Relaxed surfaces of CaTh2FN3 (R-3m)

Miller indices refer to the conventional cell with roughly a = 3.8 Å, c = 53.4 Å. A slab's termination, or an adsorbate's site, needn't be the most stable one. Unless it was free, the lattice is the bulk crystal's, which may come from another functional.

A (0001) slab (2 Ca, 2 F, 6 N and 4 Th atoms), relaxed in r2SCAN+rVV10 with the first 5 atoms held:
14
Lattice="3.7851 0 0 -1.8926 3.278 0 0 0 32.0288" pbc="T T F"
N 0 2.185 12.774
Ca 1.893 1.093 14.349
N 0 0 15.923
Th 0 2.185 17.17
N 1.893 1.093 18.395
N 0 0 7.852
Th 0 2.185 8.449
N 1.893 1.093 10.308
Th 0 0 11.526
Th 0 0 20.27
N 0 2.185 20.893
F 0 0 22.73
Ca 0 2.185 23.474
F 1.893 1.093 24.295

A (1 0 -1 10) slab (8 Ca, 8 F, 24 N and 16 Th atoms), relaxed in r2SCAN+rVV10 with the first 22 atoms held:
56
Lattice="3.7851 0 0 0 21.2845 0 0 0 26.7229" pbc="T T F"
F 0 2.717 11.396
Th 0 11.01 11.528
N 1.893 12.641 11.825
Ca 1.893 3.911 11.955
Ca 0 14.553 11.955
N 1.893 16.465 12.084
Th 0 18.097 12.382
F 0 5.105 12.514
Th 0 0.591 12.668
N 1.893 19.708 12.691
N 1.893 1.685 13.287
N 0 7.82 13.436
N 0 11.081 14.032
Th 1.893 8.914 14.055
F 1.893 4.4 14.209
Th 1.893 12.693 14.341
N 0 14.324 14.638
Ca 0 5.594 14.768
Ca 1.893 16.236 14.768
N 0 18.148 14.898
Th 1.893 19.779 15.195
F 1.893 6.787 15.327
N 0 4.324 7.889
F 1.893 0.676 8.308
Th 1.893 5.358 8.337
N 0 8.035 8.79
Th 1.893 9.409 8.827
Ca 0 2.213 8.999
N 0 11.218 9.222
Ca 1.893 12.957 9.34
N 0 15.012 9.627
F 1.893 3.187 9.674
Th 1.893 16.427 9.696
Th 1.893 20.164 9.842
N 0 18.175 9.952
N 0 21.206 10.422
N 1.893 5.999 10.546
Th 0 7.147 11.138
N 1.893 9.398 11.163
N 0 0.106 15.56
Th 1.893 2.358 15.585
N 0 3.506 16.176
N 1.893 9.584 16.3
N 1.893 12.614 16.771
Th 0 10.625 16.881
F 0 6.318 17.049
Th 0 14.362 17.027
N 1.893 15.778 17.096
Ca 0 17.833 17.382
N 1.893 19.571 17.501
Ca 1.893 7.292 17.724
Th 0 0.096 17.896
N 1.893 1.47 17.933
Th 0 4.147 18.386
F 0 8.829 18.415
N 1.893 5.18 18.834

A (0001) slab (4 Ca, 4 F, 12 N and 8 Th atoms), relaxed in r2SCAN+rVV10:
28
Lattice="3.7851 0 0 0 6.556 0 0 0 33.8858" pbc="T T F"
F 1.893 6.149 7.092
Ca 0 0.155 7.88
F 0 2.211 8.548
N 0 6.434 10.203
N 1.893 3.342 10.744
Th 0 2.173 10.881
Th 1.893 5.522 11.171
N 1.893 0.969 12.85
N 0 4.459 12.962
Th 1.893 3.282 14.052
Th 0 6.551 14.191
N 0 2.207 15.346
N 1.893 5.445 15.392
Ca 1.893 1.093 16.943
Ca 0 4.371 16.943
N 1.893 3.297 18.494
N 0 6.534 18.54
Th 0 2.19 19.695
Th 1.893 5.46 19.833
N 0 4.283 20.924
N 1.893 1.216 21.036
Th 1.893 3.22 22.714
Th 0 0.012 23.005
N 1.893 5.4 23.142
N 0 2.307 23.682
F 0 6.53 25.338
Ca 0 2.03 26.006
F 1.893 2.592 26.794

A (0001) slab (4 Ca, 4 F, 12 N and 8 Th atoms), relaxed in r2SCAN+rVV10 with the first 15 atoms held:
28
Lattice="3.7851 0 0 -1.8926 3.278 0 0 0 50.2945" pbc="T T F"
N 0 0 15.923
Th 0 2.185 17.17
N 1.893 1.093 18.395
Th 0 0 20.267
N 0 2.185 20.887
F 0 0 22.744
Ca 0 2.185 23.481
F 1.893 1.093 24.219
N 0 2.185 26.076
Th 1.893 1.093 26.696
N 0 0 28.568
Th 0 2.185 29.793
N 1.893 1.093 31.04
Ca 0 0 32.614
N 0 2.185 34.189
N 0 0 7.852
Th 0 2.185 8.449
N 1.893 1.093 10.308
Th 0 0 11.526
N 0 2.185 12.774
Ca 1.893 1.093 14.349
Th 1.893 1.093 35.436
N 0 0 36.661
Th 0 2.185 38.536
N 1.893 1.093 39.159
F 0 2.185 40.996
Ca 1.893 1.093 41.739
F 0 0 42.561
